Relaxed crystal structures

LiTi2O4 (Imm2), relaxed in r2SCAN:
{"group": "Imm2", "cell": {"a": 3.803, "b": 4.034, "c": 9.033}, "sites": [["Li", "2a", 0, 0, 0.343], ["Ti", "2a", 0, 0, 0.9105], ["Ti", "2b", 0, 0.5, 0.132], ["O", "2a", 0, 0, 0.1262], ["O", "2b", 0, 0.5, 0.9138], ["O", "2a", 0, 0, 0.6738], ["O", "2b", 0, 0.5, 0.3666]]}

LiLaTi2O6 (Pmmm), relaxed in r2SCAN:
{"group": "Pmmm", "cell": {"a": 3.854, "b": 3.904, "c": 7.817}, "sites": [["La", "1a", 0, 0, 0], ["Li", "1d", 0.5, 0, 0.5], ["Ti", "2t", 0.5, 0.5, 0.2564], ["O", "1f", 0.5, 0.5, 0], ["O", "1h", 0.5, 0.5, 0.5], ["O", "2s", 0.5, 0, 0.2422], ["O", "2r", 0, 0.5, 0.2217]]}

Li2Ti3O6 (C2/m), relaxed in r2SCAN:
{"group": "C2/m", "cell": {"a": 5.106, "b": 8.757, "c": 5.162, "beta": 108.31}, "sites": [["Ti", "4g", 0, 0.1556, 0], ["Ti", "2b", 0, 0.5, 0], ["Li", "4h", 0, 0.6673, 0.5], ["O", "4i", 0.2594, 0, 0.2348], ["O", "8j", 0.2337, 0.3298, 0.2167]]}

Li2Ti3O6 (P-1), relaxed in r2SCAN:
{"group": "P-1", "cell": {"a": 4.915, "b": 5.064, "c": 5.209, "alpha": 101.86, "beta": 103.99, "gamma": 115.47}, "sites": [["Li", "2i", 0.3296, 0.6313, 0.0415], ["Ti", "1a", 0, 0, 0], ["Ti", "2i", 0.1587, 0.8011, 0.516], ["O", "2i", 0.0616, 0.4017, 0.2464], ["O", "2i", 0.2115, 0.2169, 0.7605], ["O", "2i", 0.3959, 0.0487, 0.2627]]}

Li2MgTi2O6 (C2/m), relaxed in r2SCAN:
{"group": "C2/m", "cell": {"a": 5.344, "b": 8.539, "c": 5.286, "beta": 115.59}, "sites": [["Li", "4g", 0, 0.3495, 0], ["Mg", "2a", 0, 0, 0], ["Ti", "4h", 0, 0.1762, 0.5], ["O", "4i", 0.2034, 0, 0.756], ["O", "8j", 0.2153, 0.1835, 0.2712]]}

Li2Ti3O6 (C2), relaxed in r2SCAN:
{"group": "C2", "cell": {"a": 4.928, "b": 8.908, "c": 4.948, "beta": 107.11}, "sites": [["Ti", "2a", 0, 0.4946, 0], ["Ti", "2b", 0, 0.6944, 0.5], ["Ti", "2b", 0, 0, 0.5], ["Li", "2a", 0, 0.8343, 0], ["Li", "2a", 0, 0.1792, 0], ["O", "4c", 0.2505, 0.0171, 0.2517], ["O", "4c", 0.258, 0.3415, 0.2381], ["O", "4c", 0.2315, 0.656, 0.2518]]}

LiTi3O5 (Cm), relaxed in r2SCAN:
{"group": "Cm", "cell": {"a": 9.345, "b": 4.06, "c": 6.64, "beta": 136.53}, "sites": [["Li", "2a", 0.4, 0, 0.2], ["Ti", "2a", 0.7862, 0, 0.3925], ["Ti", "2a", 0.2138, 0, 0.6107], ["Ti", "2a", 0.6138, 0, 0.8271], ["O", "2a", 0.5021, 0, -0.0014], ["O", "2a", 0.1087, 0, 0.8021], ["O", "2a", 0.3077, 0, 0.4116], ["O", "2a", 0.9049, 0, 0.2312], ["O", "2a", 0.6944, 0, 0.5976]]}

MgTi3O5 (Cm), relaxed in r2SCAN:
{"group": "Cm", "cell": {"a": 9.461, "b": 4.039, "c": 6.818, "beta": 136.01}, "sites": [["Mg", "2a", 0.4, 0, 0.2], ["Ti", "2a", 0.7973, 0, 0.4099], ["Ti", "2a", 0.2363, 0, 0.6308], ["Ti", "2a", 0.5853, 0, 0.8189], ["O", "2a", 0.507, 0, 0.0255], ["O", "2a", 0.1103, 0, 0.8039], ["O", "2a", 0.3038, 0, 0.3978], ["O", "2a", 0.8982, 0, 0.2317], ["O", "2a", 0.691, 0, 0.5962]]}

LiTi2V2O6 (C2/m), relaxed in r2SCAN:
{"group": "C2/m", "cell": {"a": 5.083, "b": 8.833, "c": 5.038, "beta": 108.58}, "sites": [["Ti", "4g", 0, 0.1693, 0], ["Li", "2c", 0, 0, 0.5], ["V", "4h", 0, 0.6522, 0.5], ["O", "4i", 0.2243, 0, 0.2418], ["O", "8j", 0.2572, 0.3211, 0.2522]]}

LiTiO2 (C2), relaxed in r2SCAN:
{"group": "C2", "cell": {"a": 5.023, "b": 8.818, "c": 5, "beta": 108.37}, "sites": [["Ti", "2a", 0, 0.4971, 0], ["Ti", "2b", 0, 0.6773, 0.5], ["Ti", "2b", 0, -0.0054, 0.5], ["Li", "2a", 0, 0.8314, 0], ["Li", "2a", 0, 0.1728, 0], ["Li", "2b", 0, 0.3266, 0.5], ["O", "4c", 0.254, 0.002, 0.2581], ["O", "4c", 0.2482, 0.3339, 0.247], ["O", "4c", 0.246, 0.6614, 0.2526]]}

LiTi2V2O6 (C2), relaxed in r2SCAN:
{"group": "C2", "cell": {"a": 5.021, "b": 8.864, "c": 5.05, "beta": 108.12}, "sites": [["Li", "2a", 0, 0.833, 0], ["Ti", "2a", 0, 0.1645, 0], ["Ti", "2b", 0, 0.3607, 0.5], ["V", "2b", 0, 0.0046, 0.5], ["V", "2b", 0, 0.659, 0.5], ["O", "4c", 0.2409, 0.002, 0.2401], ["O", "4c", 0.2531, 0.3272, 0.2683], ["O", "4c", 0.2746, 0.6819, 0.2616]]}

LiTi2V2O6 (C2/m), relaxed in r2SCAN:
{"group": "C2/m", "cell": {"a": 5.009, "b": 8.968, "c": 4.992, "beta": 107.89}, "sites": [["V", "4g", 0, 0.1699, 0], ["Li", "2c", 0, 0, 0.5], ["Ti", "4h", 0, 0.6529, 0.5], ["O", "4i", 0.2423, 0, 0.2541], ["O", "8j", 0.2577, 0.3249, 0.2701]]}

LiTi2V2O6 (C2/m), relaxed in HSE06:
{"group": "C2/m", "cell": {"a": 4.991, "b": 8.987, "c": 5.062, "beta": 107.24}, "sites": [["V", "4g", 0, 0.1678, 0], ["Li", "2c", 0, 0, 0.5], ["Ti", "4h", 0, 0.6518, 0.5], ["O", "4i", 0.2491, 0, 0.2627], ["O", "8j", 0.2567, 0.3212, 0.276]]}

Na2Ti3O6 (C2/m), relaxed in r2SCAN:
{"group": "C2/m", "cell": {"a": 5.168, "b": 8.879, "c": 5.738, "beta": 106.67}, "sites": [["Ti", "4g", 0, 0.1575, 0], ["Ti", "2b", 0, 0.5, 0], ["Na", "4h", 0, 0.6693, 0.5], ["O", "4i", 0.243, 0, 0.2044], ["O", "8j", 0.2276, 0.3322, 0.1908]]}

LiTi2V2O6 (R-3), relaxed in r2SCAN:
{"group": "R-3", "cell": {"a": 5.016, "c": 14.767}, "sites": [["Li", "3a", 0, 0, 0], ["V", "6c", 0, 0, 0.1662], ["Ti", "6c", 0, 0, 0.3485], ["O", "18f", 0.3246, 0.0074, 0.2556]]}
